Relaxed surfaces of Er2Rh9B6 (P6/mmm)

Miller indices refer to the conventional cell with roughly a = 5.6 Å, c = 8.5 Å. A slab's termination, or an adsorbate's site, needn't be the most stable one. Unless it was free, the lattice is the bulk crystal's, which may come from another functional.

A (11-23) slab (36 B, 12 Er and 54 Rh atoms), relaxed in r2SCAN with the first 34 atoms held:
102
Lattice="9.6072 0 0 4.8036 11.9095 0 0 0 26.4357" pbc="T T F"
Er 9.607 0.971 11.609
B 3.202 1.2 11.832
B 6.405 1.2 11.832
Rh 2.402 3.191 11.837
Rh 7.205 3.191 11.837
B 8.006 5.181 11.843
B 11.208 5.181 11.843
B 6.405 9.145 11.837
B 12.81 9.145 11.837
Rh 7.205 11.117 11.824
Rh 12.009 11.117 11.824
Rh 7.205 7.174 11.851
Rh 12.009 7.174 11.851
Er 4.804 5.41 12.066
Rh 4.804 2.222 12.83
Rh 9.607 6.205 12.843
Rh 4.804 10.148 12.817
Er 9.607 10.943 13.593
Rh 2.402 1.253 13.822
Rh 7.205 1.253 13.822
B 3.202 3.244 13.827
B 6.405 3.244 13.827
Rh 2.402 5.236 13.835
Rh 7.205 5.236 13.835
B 8.006 7.208 13.822
B 11.208 7.208 13.822
Rh 7.205 9.18 13.809
Rh 12.009 9.18 13.809
B 6.405 11.172 13.816
B 12.81 11.172 13.816
Er 9.607 3.472 14.051
Rh 9.607 0.284 14.814
Rh 4.804 4.268 14.827
Rh 9.607 8.211 14.801
B 3.061 5.137 7.82
B 6.547 5.137 7.82
Rh 2.394 3.297 7.92
Rh 7.213 3.297 7.92
Er 9.607 4.827 8.037
Rh 7.263 7.115 7.98
Rh 11.952 7.115 7.98
B 8.685 8.521 8.021
B 10.529 8.521 8.021
Rh 7.108 10.912 7.973
Rh 12.107 10.912 7.973
B 0.92 0.319 8.238
B 8.687 0.319 8.238
Er 4.804 9.217 8.344
Rh 4.804 5.924 8.754
Rh 9.607 2.033 8.88
Rh 9.607 10.056 8.986
Er 4.804 2.898 9.699
Rh 2.379 1.153 9.819
Rh 7.228 1.153 9.819
B 1.626 3.132 9.786
B 7.981 3.132 9.786
B 3.234 7.131 9.786
B 6.374 7.131 9.786
B 7.973 11.094 9.792
B 11.241 11.094 9.792
Rh 2.423 5.152 9.914
Rh 7.184 5.152 9.914
Rh 7.22 9.097 9.917
Rh 11.994 9.097 9.917
Er 9.607 7.345 10.288
Rh 4.804 0.204 10.811
Rh 9.607 4.165 10.848
Rh 4.804 8.109 10.891
Er 4.804 8.914 15.563
Rh 2.382 3.307 15.82
Rh 7.226 3.307 15.82
Rh 7.203 7.234 15.761
Rh 12.011 7.234 15.761
B 7.994 9.217 15.85
B 11.221 9.217 15.85
Rh 7.237 11.239 15.762
Rh 11.977 11.239 15.762
B 1.633 1.296 15.86
B 7.974 1.296 15.86
B 3.194 5.256 15.87
B 6.413 5.256 15.87
Er 4.804 1.567 16.017
Rh 9.607 10.271 16.74
Rh 9.607 2.357 16.791
Rh 4.804 6.284 16.751
Er 9.607 7.046 17.385
Rh 2.394 1.361 17.743
Rh 7.213 1.361 17.743
Rh 2.357 5.373 17.719
Rh 7.25 5.373 17.719
Rh 7.116 9.355 17.679
Rh 12.098 9.355 17.679
Er 4.804 11.594 17.67
B 3.214 7.317 17.845
B 6.393 7.317 17.845
B 1.578 3.388 17.866
B 8.029 3.388 17.866
B 7.975 11.262 17.89
B 11.24 11.262 17.89
Rh 4.804 0.286 18.604
Rh 4.804 8.284 18.59
Rh 9.607 4.237 18.712

A (21-30) slab (36 B, 12 Er and 54 Rh atoms), relaxed in r2SCAN with the first 42 atoms held:
102
Lattice="8.5213 0 0 0 14.6753 0 0 0 25.5684" pbc="T T F"
Rh 0 3.145 10.666
Rh 2.859 3.145 10.666
Rh 5.662 3.145 10.666
Er 1.748 10.482 10.666
Er 6.774 10.482 10.666
B 1.428 7.338 11.271
B 4.261 7.338 11.271
B 7.093 7.338 11.271
Rh 0 5.765 11.574
Rh 2.859 5.765 11.574
Rh 5.662 5.765 11.574
Rh 0 13.103 11.574
Rh 2.859 13.103 11.574
Rh 5.662 13.103 11.574
B 1.428 4.193 11.876
B 4.261 4.193 11.876
B 7.093 4.193 11.876
Er 1.748 1.048 12.482
Er 6.774 1.048 12.482
Rh 0 8.386 12.482
Rh 2.859 8.386 12.482
Rh 5.662 8.386 12.482
B 1.428 12.579 13.087
B 4.261 12.579 13.087
B 7.093 12.579 13.087
Rh 0 3.669 13.389
Rh 2.859 3.669 13.389
Rh 5.662 3.669 13.389
Rh 0 11.006 13.389
Rh 2.859 11.006 13.389
Rh 5.662 11.006 13.389
B 1.428 9.434 13.692
B 4.261 9.434 13.692
B 7.093 9.434 13.692
Er 1.748 6.289 14.297
Er 6.774 6.289 14.297
Rh 0 13.627 14.297
Rh 2.859 13.627 14.297
Rh 5.662 13.627 14.297
B 1.428 3.145 14.902
B 4.261 3.145 14.902
B 7.093 3.145 14.902
B 1.415 11.48 7.87
B 7.106 11.48 7.87
Rh 2.837 2.764 7.982
Rh 5.685 2.764 7.982
Rh 0 2.994 7.995
Rh 2.703 9.916 7.992
Rh 5.818 9.916 7.992
Rh 0 9.932 8.09
B 1.41 8.366 8.296
B 7.112 8.366 8.296
B 4.261 11.092 8.738
Rh 2.834 12.54 8.875
Rh 5.687 12.54 8.875
Rh 0 12.557 8.878
B 4.261 9.086 9.02
Er 1.727 5.096 9.082
Er 6.795 5.096 9.082
B 1.393 2.131 9.223
B 7.129 2.131 9.223
B 4.261 2.159 9.294
Rh 0 7.659 9.622
Rh 2.818 7.775 9.696
Rh 5.703 7.775 9.696
Rh 2.838 0.565 9.794
Rh 5.683 0.565 9.794
Rh 0 0.587 9.865
B 1.434 13.71 10.048
B 7.087 13.71 10.048
B 4.261 13.751 10.033
Rh 0 1.554 15.189
Rh 2.89 1.553 15.179
Rh 5.631 1.553 15.179
Rh 0 8.93 15.171
Rh 2.862 8.94 15.196
Rh 5.66 8.94 15.196
B 1.427 14.512 15.689
B 7.094 14.512 15.689
B 4.261 14.59 15.653
Er 1.754 11.515 15.947
Er 6.768 11.515 15.947
Rh 2.821 4.202 16.168
Rh 5.7 4.202 16.168
Rh 0 4.123 16.278
B 4.261 5.665 16.386
Rh 0 6.856 16.889
B 1.383 8.63 16.883
B 4.261 8.636 16.857
B 7.138 8.63 16.883
Rh 2.811 6.884 16.992
Rh 5.71 6.884 16.992
B 1.43 5.401 17.106
B 7.091 5.401 17.106
Rh 2.873 14.073 17.057
Rh 5.648 14.073 17.057
Rh 0 14.264 17.133
Er 1.732 1.894 17.504
Er 6.79 1.894 17.504
Rh 0 9.903 17.683
Rh 2.827 9.633 17.834
Rh 5.694 9.633 17.834

A (11-20) slab (24 B, 8 Er and 36 Rh atoms), relaxed in r2SCAN:
68
Lattice="8.5213 0 0 0 9.6072 0 0 0 26.3735" pbc="T T F"
Rh 2.819 7.28 7.706
Rh 5.702 7.28 7.706
Rh 0 7.571 7.82
B 1.39 6.477 8.845
B 7.131 6.477 8.845
B 4.261 6.505 8.855
Rh 2.812 4.78 9.081
Rh 5.709 4.78 9.081
B 1.434 3.298 9.183
B 7.088 3.298 9.183
Rh 0 4.795 9.172
Er 1.729 9.399 9.265
Er 6.792 9.399 9.265
B 4.261 3.731 9.955
Rh 0 2.234 10.239
Rh 2.814 2.321 10.352
Rh 5.707 2.321 10.352
Rh 2.87 7.163 10.43
Rh 5.651 7.163 10.43
Rh 0 7.171 10.474
B 4.261 1.538 11.782
B 1.423 1.562 11.765
B 7.098 1.562 11.765
Er 1.738 4.79 11.82
Er 6.783 4.79 11.82
B 1.43 7.942 11.816
B 4.261 7.937 11.797
B 7.092 7.942 11.816
Rh 0 9.561 11.838
Rh 2.874 9.562 11.825
Rh 5.648 9.562 11.825
Rh 0 2.373 13.127
Rh 2.859 2.345 13.175
Rh 5.662 2.345 13.175
Rh 2.859 7.149 13.198
Rh 5.662 7.149 13.198
Rh 0 7.176 13.246
Rh 0 4.757 14.536
Rh 2.874 4.758 14.548
Rh 5.648 4.758 14.548
B 1.43 3.138 14.558
B 4.261 3.134 14.576
B 7.092 3.138 14.558
B 4.261 6.342 14.591
B 1.423 6.366 14.608
B 7.098 6.366 14.608
Er 1.738 9.593 14.553
Er 6.783 9.593 14.553
Rh 0 2.367 15.9
Rh 2.87 2.359 15.943
Rh 5.651 2.359 15.943
Rh 2.814 7.124 16.021
Rh 5.707 7.124 16.021
Rh 0 7.038 16.135
B 4.261 8.534 16.418
Er 1.729 4.596 17.108
Er 6.792 4.596 17.108
B 1.434 8.102 17.191
B 7.088 8.102 17.191
Rh 0 9.599 17.202
Rh 2.812 9.583 17.293
Rh 5.709 9.583 17.293
B 1.39 1.674 17.529
B 4.261 1.701 17.518
B 7.131 1.674 17.529
Rh 0 2.767 18.553
Rh 2.819 2.476 18.668
Rh 5.702 2.476 18.668

A (20-21) slab (30 B, 10 Er and 45 Rh atoms), relaxed in r2SCAN:
85
Lattice="5.5467 0 0 2.7734 17.7065 0 0 0 26.8431" pbc="T T F"
B 2.773 6.183 7.888
Rh 2.773 13.632 8.033
Rh 1.395 4.708 8.245
Rh 4.151 4.708 8.245
B 5.547 3.174 8.381
Er 5.547 14.7 8.72
Rh 1.424 7.481 8.815
Rh 4.123 7.481 8.815
B 2.773 8.998 8.807
Rh 2.773 16.477 8.755
B 5.547 5.889 9.112
B 2.773 11.9 9.094
Rh 4.142 10.323 9.487
Rh 6.951 10.323 9.487
Er 2.773 0.483 9.593
Rh 5.547 1.596 9.579
B 2.773 14.686 9.711
B 5.547 8.724 9.839
Rh 4.141 12.968 10.351
Rh 6.953 12.968 10.351
Rh 5.547 4.155 10.455
B 2.773 17.377 10.554
Er 2.773 5.206 10.742
B 5.547 11.46 10.679
Rh 5.547 6.932 11.103
Rh 4.147 15.758 11.117
Rh 6.946 15.758 11.117
B 5.547 2.367 11.486
Er 2.773 8.633 11.541
B 5.547 14.167 11.478
Rh 5.547 9.682 11.811
Rh 1.365 0.788 11.929
Rh 4.182 0.788 11.929
B 5.547 5.104 12.273
B 5.547 16.899 12.255
Rh 5.547 12.366 12.64
Rh 1.381 3.473 12.729
Rh 4.166 3.473 12.729
Er 2.773 13.43 12.921
B 5.547 7.848 12.991
B 2.773 1.923 13.068
Rh 1.387 6.247 13.422
Rh 4.16 6.247 13.422
Rh 5.547 15.1 13.422
B 5.547 10.57 13.775
B 2.773 4.646 13.852
Er 2.773 16.77 13.922
Rh 4.155 9.021 14.114
Rh 6.939 9.021 14.114
Rh 2.773 0.128 14.203
B 2.773 7.39 14.57
B 5.547 13.302 14.588
Rh 4.138 11.706 14.914
Rh 6.955 11.706 14.914
Rh 2.773 2.812 15.032
Er 5.547 3.861 15.302
B 2.773 10.127 15.357
B 5.547 16.033 15.365
Rh 2.773 5.562 15.74
Rh 4.147 14.442 15.726
Rh 6.946 14.442 15.726
Er 5.547 7.287 16.101
B 2.773 1.034 16.164
B 2.773 12.824 16.289
Rh 2.773 8.338 16.389
Rh 4.141 17.232 16.492
Rh 6.953 17.232 16.492
B 2.773 3.77 17.004
B 2.773 15.515 17.132
Rh 2.773 10.898 17.264
Er 5.547 12.011 17.25
Rh 1.369 2.171 17.356
Rh 4.178 2.171 17.356
B 5.547 0.593 17.749
B 2.773 6.605 17.731
B 5.547 3.496 18.036
Rh 1.35 5.013 18.028
Rh 4.197 5.013 18.028
Rh 2.773 13.723 18.088
Er 5.547 15.5 18.123
B 2.773 9.32 18.462
Rh 1.378 7.786 18.598
Rh 4.169 7.786 18.598
Rh 2.773 16.568 18.81
B 5.547 6.311 18.955

A (10-13) slab (30 B, 10 Er and 45 Rh atoms), relaxed in r2SCAN with the first 28 atoms held:
85
Lattice="5.5467 0 0 2.7734 16.7417 0 0 0 27.5369" pbc="T T F"
Er 5.547 5.227 11.605
B 2.773 3.686 12.145
B 5.547 9.262 12.138
B 2.773 14.839 12.132
Rh 5.547 0.202 12.546
Rh 5.547 11.354 12.53
Rh 2.773 5.792 12.562
B 5.547 13.461 12.947
B 5.547 2.308 12.96
B 2.773 7.884 12.953
Er 2.773 11.92 13.487
Rh 1.387 3.725 13.784
Rh 4.16 3.725 13.784
Rh 4.16 9.287 13.752
Rh 6.933 9.287 13.752
Rh 4.16 14.877 13.768
Rh 6.933 14.877 13.768
Er 2.773 1.092 14.05
B 2.773 5.127 14.583
B 5.547 10.704 14.576
B 2.773 16.293 14.59
Rh 5.547 1.658 15.007
Rh 2.773 7.219 14.975
Rh 5.547 12.809 14.991
B 5.547 3.749 15.398
B 2.773 9.326 15.391
B 5.547 14.914 15.405
Er 5.547 7.785 15.932
Rh 2.773 3.111 7.752
B 2.773 5.044 8.079
B 5.547 10.79 8.183
B 2.773 16.289 8.168
Er 5.547 3.343 8.785
Rh 1.388 0.791 8.9
Rh 4.158 0.791 8.9
Rh 1.357 6.257 9.016
Rh 4.19 6.257 9.016
Rh 4.127 11.831 9.063
Rh 6.967 11.831 9.063
Er 2.773 9.24 9.243
B 5.547 7.791 9.543
B 2.773 2.279 9.594
B 2.773 13.377 9.603
Rh 2.773 15.406 9.977
Rh 5.547 9.765 10.054
Rh 2.773 4.297 10.178
B 5.547 0.869 10.431
B 2.773 6.469 10.486
B 5.547 12 10.496
Er 5.547 15.998 11.018
Rh 4.152 13.443 11.316
Rh 6.941 13.443 11.316
Rh 1.396 2.251 11.353
Rh 4.151 2.251 11.353
Rh 1.379 7.853 11.374
Rh 4.167 7.853 11.374
Rh 1.375 5.173 16.159
Rh 4.172 5.173 16.159
Rh 4.154 10.752 16.187
Rh 6.94 10.752 16.187
Rh 4.169 16.329 16.231
Rh 6.925 16.329 16.231
Er 2.773 13.773 16.524
B 5.547 0.999 17.089
B 2.773 6.528 17.083
B 5.547 12.159 17.103
Rh 5.547 3.136 17.347
Rh 2.773 8.692 17.365
Rh 5.547 14.381 17.579
B 5.547 5.192 17.942
B 2.773 10.72 17.941
B 5.547 16.43 17.94
Er 2.773 3.781 18.351
Rh 1.393 1.154 18.555
Rh 4.154 1.154 18.555
Rh 1.363 6.734 18.574
Rh 4.184 6.734 18.574
Rh 4.158 12.22 18.623
Rh 6.936 12.22 18.623
Er 5.547 9.627 18.76
B 5.547 2.447 19.427
B 5.547 13.457 19.359
B 2.773 7.955 19.482
Rh 5.547 4.368 19.754
Rh 2.773 9.899 19.778

A (11-21) slab (24 B, 8 Er and 36 Rh atoms), relaxed in r2SCAN with the first 28 atoms held:
68
Lattice="9.6072 0 0 4.8036 8.9612 0 0 0 25.4849" pbc="T T F"
B 3.202 2.335 10.711
B 6.405 2.335 10.711
Rh 7.205 6.815 10.711
Rh 12.009 6.815 10.711
Rh 4.804 3.668 11.145
Er 9.607 4.724 11.489
Rh 2.402 0.573 11.596
Rh 7.205 0.573 11.596
B 3.202 5.028 11.588
B 6.405 5.028 11.588
Rh 4.804 6.386 12.03
Rh 2.402 3.238 12.463
Rh 7.205 3.238 12.463
B 6.405 7.744 12.472
B 12.81 7.744 12.472
Er 9.607 8.048 12.57
Rh 9.607 0.144 12.914
B 1.601 1.476 13.348
B 8.006 1.476 13.348
Rh 7.205 5.957 13.348
Rh 12.009 5.957 13.348
Rh 9.607 2.809 13.782
Er 4.804 3.866 14.126
B 8.006 4.17 14.225
B 11.208 4.17 14.225
Rh 7.205 8.676 14.233
Rh 12.009 8.676 14.233
Rh 9.607 5.528 14.667
Rh 9.607 1.462 7.693
Rh 6.916 7.678 8.231
Rh 12.298 7.678 8.231
Rh 9.607 4.748 8.547
B 8.634 2.9 8.639
B 10.58 2.9 8.639
B 7.888 5.981 8.82
B 11.327 5.981 8.82
Rh 2.404 1.476 9.025
Rh 7.203 1.476 9.025
Er 4.804 5.688 9.181
Rh 9.607 7.274 9.474
B 7.977 8.605 9.709
B 11.238 8.605 9.709
Rh 2.36 4.183 9.781
Rh 7.247 4.183 9.781
Er 9.607 0.039 10.032
Rh 4.804 0.985 10.321
Er 4.804 7.242 14.986
Rh 2.406 2.35 15.068
Rh 7.202 2.35 15.068
B 7.966 6.861 15.18
B 11.248 6.861 15.18
Rh 9.607 8.297 15.566
B 3.139 0.6 16.112
B 6.468 0.6 16.112
Rh 7.287 4.959 16.104
Rh 11.928 4.959 16.104
Rh 4.804 1.926 16.425
Er 9.607 2.863 16.483
Rh 7.107 7.66 16.834
Rh 12.107 7.66 16.834
B 3.122 3.196 16.973
B 6.485 3.196 16.973
Rh 4.804 4.556 17.035
B 3.815 6.274 17.301
B 5.792 6.274 17.301
Er 9.607 6.354 17.359
Rh 2.229 1.543 17.638
Rh 7.378 1.543 17.638

A (10-13) slab (30 B, 10 Er and 45 Rh atoms), relaxed in r2SCAN:
85
Lattice="5.5467 0 0 2.7734 16.7417 0 0 0 27.5369" pbc="T T F"
Rh 4.16 12.083 7.763
Rh 4.148 0.84 7.882
Rh 4.203 6.327 7.88
B 2.805 13.263 8.512
B 2.806 2.047 8.608
B 5.521 7.565 8.558
Rh 5.464 9.834 8.855
Rh 2.85 4.194 8.986
Rh 2.738 15.407 8.962
B 5.619 11.92 9.118
B 5.629 0.786 9.219
B 2.719 6.327 9.199
Er 2.658 10.403 9.47
Er 5.511 16.047 9.837
Rh 1.366 7.786 10.01
Rh 6.947 13.28 10.044
Rh 1.434 2.133 10.138
Er 5.56 4.985 10.149
Rh 4.111 7.816 10.129
Rh 4.17 13.37 10.143
Rh 4.196 2.155 10.232
B 5.513 9.25 10.798
B 2.813 3.668 10.911
B 2.774 14.825 10.884
Rh 2.703 5.77 11.327
Rh 5.566 11.336 11.276
Rh 0.06 0.161 11.388
B 2.743 7.85 11.696
B 5.558 13.454 11.721
B 5.585 2.282 11.787
Er 2.769 11.976 12.417
Rh 4.132 9.328 12.464
Rh 6.936 9.303 12.456
Rh 6.93 14.87 12.548
Rh 1.398 3.694 12.582
Rh 4.171 3.714 12.578
Rh 4.146 14.824 12.595
Er 2.779 1.096 12.844
B 2.797 5.125 13.339
B 5.533 10.693 13.321
B 2.767 16.281 13.404
Rh 2.772 7.237 13.702
Rh 5.545 1.64 13.834
Rh 5.597 12.809 13.768
B 2.767 9.338 14.133
B 5.57 3.751 14.197
B 5.533 14.926 14.216
Er 5.552 7.781 14.692
Rh 4.146 10.794 14.942
Rh 1.398 5.162 14.959
Rh 4.172 5.183 14.955
Rh 6.93 10.748 14.989
Er 2.769 13.642 15.12
Rh 4.132 16.29 15.073
Rh 6.936 16.316 15.081
B 2.812 6.594 15.75
B 5.517 1.027 15.841
B 5.558 12.165 15.816
Rh 2.833 8.716 16.149
Rh 5.476 3.107 16.21
Rh 5.566 14.282 16.261
B 5.586 5.209 16.625
B 2.774 10.793 16.653
B 5.513 16.368 16.739
Rh 1.422 6.722 17.305
Rh 1.338 1.061 17.408
Er 2.786 3.892 17.388
Rh 4.207 6.743 17.399
Rh 4.17 12.248 17.393
Rh 4.14 1.09 17.527
Rh 6.947 12.339 17.493
Er 5.511 9.571 17.699
Er 2.658 15.215 18.066
B 5.492 2.549 18.338
B 2.855 8.09 18.318
B 5.619 13.698 18.419
Rh 5.623 4.683 18.551
Rh 2.738 10.211 18.575
Rh 5.464 15.785 18.681
B 5.579 6.829 18.929
B 2.748 1.312 18.979
B 2.805 12.355 19.025
Rh 1.429 2.55 19.657
Rh 1.375 8.037 19.655
Rh 4.16 13.536 19.774

A (0001) slab (12 B, 4 Er and 18 Rh atoms), relaxed in r2SCAN with the first 17 atoms held:
34
Lattice="5.5467 0 0 -2.7734 4.8036 0 0 0 30.9209" pbc="T T F"
Rh 2.773 0 11.901
Rh -1.387 2.402 11.901
Rh 1.387 2.402 11.901
B 2.773 1.601 13.329
B 0 3.202 13.329
Er 0 0 13.648
Rh 2.773 0 14.76
Rh -1.387 2.402 14.76
Rh 1.387 2.402 14.76
B 2.773 1.601 16.161
B 0 3.202 16.161
Rh 2.773 0 17.563
Rh -1.387 2.402 17.563
Rh 1.387 2.402 17.563
Er 0 0 18.674
B 2.773 1.601 18.994
B 0 3.202 18.994
B 2.773 1.601 7.789
B 0 3.202 7.789
Rh 2.773 0 8.997
Rh -1.387 2.402 8.997
Rh 1.387 2.402 8.997
Er 0 0 10.111
B 2.773 1.601 10.487
B 0 3.202 10.487
Rh 2.773 0 20.388
Rh -1.387 2.402 20.388
Rh 1.387 2.402 20.388
B 2.773 1.601 21.926
B 0 3.202 21.926
Er 0 0 22.173
Rh 2.773 0 23.185
Rh -1.387 2.402 23.185
Rh 1.387 2.402 23.185

A (11-20) slab (24 B, 8 Er and 36 Rh atoms), relaxed in r2SCAN with the first 34 atoms held:
68
Lattice="8.5213 0 0 0 9.6072 0 0 0 24.9868" pbc="T T F"
Rh 0 0 10.413
Rh 2.859 0 10.413
Rh 5.662 0 10.413
B 1.428 1.601 10.413
B 4.261 1.601 10.413
B 7.093 1.601 10.413
Er 1.748 4.804 10.413
Er 6.774 4.804 10.413
B 1.428 8.006 10.413
B 4.261 8.006 10.413
B 7.093 8.006 10.413
Rh 0 2.402 11.8
Rh 2.859 2.402 11.8
Rh 5.662 2.402 11.8
Rh 0 7.205 11.8
Rh 2.859 7.205 11.8
Rh 5.662 7.205 11.8
Er 1.748 0 13.187
Er 6.774 0 13.187
B 1.428 3.202 13.187
B 4.261 3.202 13.187
B 7.093 3.202 13.187
Rh 0 4.804 13.187
Rh 2.859 4.804 13.187
Rh 5.662 4.804 13.187
B 1.428 6.405 13.187
B 4.261 6.405 13.187
B 7.093 6.405 13.187
Rh 0 2.402 14.573
Rh 2.859 2.402 14.573
Rh 5.662 2.402 14.573
Rh 0 7.205 14.573
Rh 2.859 7.205 14.573
Rh 5.662 7.205 14.573
B 1.364 3.207 7.671
B 7.158 3.207 7.671
Rh 2.629 4.804 7.662
Rh 5.892 4.804 7.662
B 1.364 6.4 7.671
B 7.158 6.4 7.671
Rh 0 4.804 7.819
Er 1.714 0 8.008
Er 6.807 0 8.008
B 4.261 3.839 8.432
B 4.261 5.768 8.432
Rh 0 2.216 8.878
Rh 0 7.391 8.878
Rh 2.832 2.388 8.958
Rh 5.689 2.388 8.958
Rh 2.832 7.22 8.958
Rh 5.689 7.22 8.958
Er 1.749 4.804 15.804
Er 6.772 4.804 15.804
Rh 0 0 15.894
Rh 2.829 0 15.924
Rh 5.692 0 15.924
B 4.261 1.612 16.1
B 4.261 7.996 16.1
B 1.401 1.644 16.184
B 7.121 1.644 16.184
B 1.401 7.963 16.184
B 7.121 7.963 16.184
Rh 2.847 2.566 17.238
Rh 5.674 2.566 17.238
Rh 0 2.753 17.2
Rh 0 6.854 17.2
Rh 2.847 7.041 17.238
Rh 5.674 7.041 17.238

A (10-14) slab (36 B, 12 Er and 54 Rh atoms), relaxed in r2SCAN with the first 39 atoms held:
102
Lattice="5.5467 0 0 0 21.0192 0 0 0 26.6569" pbc="T T F"
B 2.773 0.264 11.21
B 2.773 14.28 11.218
Rh 0 17.787 11.227
Rh 1.387 10.041 11.535
Rh 4.16 10.041 11.535
Rh 2.773 2.295 11.842
B 0 5.803 11.852
B 0 19.819 11.859
Er 0 12.945 12.159
Rh 1.387 15.592 12.201
Rh 4.16 15.592 12.201
B 2.773 4.339 12.501
Rh 0 7.846 12.509
B 2.773 11.352 12.516
Rh 1.387 0.1 12.816
Rh 4.16 0.1 12.816
Er 0 2.746 12.858
B 0 9.888 13.165
Rh 2.773 13.396 13.175
B 0 16.892 13.158
Rh 1.387 5.65 13.482
Rh 4.16 5.65 13.482
B 2.773 1.412 13.799
B 2.773 15.428 13.807
Rh 0 18.924 13.79
Er 2.773 8.554 14.106
Rh 1.387 11.2 14.148
Rh 4.16 11.2 14.148
B 0 20.967 14.449
Rh 2.773 3.455 14.456
B 0 6.961 14.463
Rh 1.387 16.728 14.763
Rh 4.16 16.728 14.763
Er 2.773 19.374 14.806
B 2.773 5.497 15.112
Rh 0 9.005 15.122
B 2.773 12.5 15.105
Rh 1.387 1.259 15.43
Rh 4.16 1.259 15.43
Rh 1.405 18.865 7.807
Rh 4.142 18.865 7.807
B 0 7.667 8.098
Rh 2.773 11.184 8.1
B 0 14.675 8.135
Rh 1.402 3.303 8.415
Rh 4.144 3.303 8.415
B 2.773 20.204 8.466
Er 0 0.699 8.592
B 2.773 13.057 8.61
Rh 0 16.562 8.665
Rh 1.384 8.821 8.958
Rh 4.163 8.821 8.958
Er 0 11.461 9.104
B 0 4.51 9.165
B 0 18.681 9.232
Rh 2.773 1.058 9.305
Rh 1.377 14.301 9.563
Rh 4.17 14.301 9.563
Rh 0 6.558 9.771
B 2.773 10.203 9.845
B 2.773 3.15 9.854
Er 2.773 17.182 9.936
Rh 1.406 19.936 10.326
Rh 4.141 19.936 10.326
B 0 8.713 10.474
B 0 15.775 10.528
Rh 2.773 12.225 10.623
Rh 1.377 4.475 10.909
Rh 4.17 4.475 10.909
Er 2.773 7.052 10.877
Rh 2.773 14.535 15.69
B 0 18.043 15.738
B 0 11.008 15.839
Er 0 4.227 16.076
Rh 1.402 6.857 16.061
Rh 4.145 6.857 16.061
Rh 0 20.091 16.343
B 2.773 16.597 16.407
B 2.773 2.573 16.474
Rh 1.384 12.45 16.781
Rh 4.162 12.45 16.781
Er 0 15.214 16.874
B 0 1.105 17.127
B 0 8.135 17.135
Rh 2.773 4.742 17.164
Er 2.773 9.878 17.166
Rh 1.384 18.011 17.437
Rh 4.163 18.011 17.437
B 2.773 13.72 17.676
B 2.773 6.717 17.817
Rh 0 10.258 17.76
Er 2.773 20.879 17.871
Rh 1.39 2.496 17.995
Rh 4.157 2.496 17.995
B 0 12.164 18.22
Rh 2.773 15.683 18.169
B 0 19.288 18.379
Rh 1.371 7.934 18.581
Rh 4.176 7.934 18.581
B 2.773 17.67 18.801
Rh 0 0.136 18.876
B 2.773 3.639 18.866

A (10-11) slab (36 B, 12 Er and 54 Rh atoms), relaxed in r2SCAN:
102
Lattice="10.1675 0 0 -3.026 10.6728 0 0 0 27.8336" pbc="T T F"
Rh 7.832 7.986 7.688
B 5.973 7.466 8.23
B 2.111 9.121 8.329
B 3.554 4.037 8.355
Rh 6.227 0.282 8.48
Rh 5.441 3.023 8.479
Rh 4.758 5.721 8.463
Rh 4.023 8.299 8.478
B 7.198 2.046 8.613
Er 1.227 0.193 8.783
Er -0.365 5.828 8.777
Rh 0.296 8.731 9.047
Rh 1.772 3.375 9.062
B -0.251 2.817 9.541
B 5.986 4.61 9.62
B -1.727 8.157 9.555
B 4.49 9.898 9.632
Rh 8.691 1.07 9.704
Rh 7.95 3.657 9.703
Rh 7.117 6.378 9.812
Rh 6.381 8.983 9.814
Rh 4.005 4.047 10.478
Rh 2.516 9.336 10.488
Er 5.599 1.589 11.007
Er 4.112 6.931 11.016
Rh 0.881 1.695 11.117
B 2.085 3.474 11.052
Rh 0.124 4.354 11.108
B 8.336 5.247 11.12
B 0.589 8.816 11.067
B 6.821 10.588 11.125
Rh -0.633 7.062 11.173
Rh -1.372 9.666 11.176
Rh 6.409 4.683 11.832
Rh 4.889 10.054 11.834
B 2.059 0.596 12.507
Rh 3.211 2.366 12.526
B 4.442 4.143 12.52
Rh 2.454 5.007 12.537
B 0.55 5.911 12.505
Rh 1.701 7.693 12.548
B 2.926 9.477 12.522
Rh 0.951 10.356 12.537
Er 8.597 2.434 12.67
Er 7.07 7.772 12.689
Rh 0.138 0.052 13.222
Rh -1.371 5.362 13.221
Rh 6.388 0.377 13.913
B 4.419 1.263 13.925
Rh 5.629 3.037 13.917
B 6.839 4.811 13.908
Rh 4.869 5.697 13.92
B 2.913 6.583 13.918
Rh 4.116 8.374 13.917
B 5.319 10.164 13.916
Rh 2.461 0.712 14.613
Rh 0.952 6.023 14.612
Er 1.162 8.975 15.145
Er 2.66 3.641 15.164
B 0.539 0.164 15.329
Rh 8.803 1.068 15.296
B 6.815 1.931 15.313
Rh 8.046 3.708 15.308
B -0.97 5.479 15.327
Rh 7.281 6.391 15.296
B 5.305 7.27 15.312
Rh 6.53 9.054 15.286
Rh 4.848 1.391 16.002
Rh 3.342 6.693 16
B 2.922 0.828 16.714
Rh 0.966 1.721 16.726
Rh 0.209 4.379 16.716
B 1.41 6.159 16.709
Rh -0.564 7.081 16.658
Rh -1.303 9.685 16.66
B 9.172 2.601 16.782
Er 5.658 4.486 16.827
B 7.643 7.931 16.767
Er 4.119 9.816 16.818
Rh 5.715 7.411 17.345
Rh 7.252 2.027 17.355
Rh 1.85 7.764 18.019
Rh 1.114 10.369 18.022
Rh 3.307 2.417 18.131
Rh 2.566 5.005 18.13
B 5.271 1.465 18.214
B 3.741 6.849 18.202
B 1.34 3.257 18.293
B -0.209 8.591 18.278
Rh -0.683 2.699 18.772
Rh -2.232 8.016 18.786
Er 1.454 0.246 19.056
Er -0.138 5.882 19.051
B 4.059 4.029 19.221
Rh 6.5 0.353 19.371
Rh 5.816 3.052 19.355
Rh 5.03 5.792 19.354
Rh 4.209 8.448 19.356
B 7.704 2.037 19.478
B 6.12 7.626 19.505
B 2.258 9.281 19.603
Rh 0.4 8.761 20.146
